Relaxed crystal structures

Cd5SeS4 (Cmc21), relaxed in r2SCAN+rVV10:
{"group": "Cmc2_1", "cell": {"a": 20.899, "b": 7.232, "c": 6.795}, "sites": [["Cd", "4a", 0, 0.3215, 0.995], ["Cd", "8b", 0.2, 0.336, 0.0128], ["Cd", "8b", 0.3959, 0.3364, 0.0119], ["Se", "4a", 0, 0.3293, 0.3837], ["S", "8b", 0.2018, 0.3341, 0.3867], ["S", "8b", 0.3975, 0.3341, 0.3852]]}
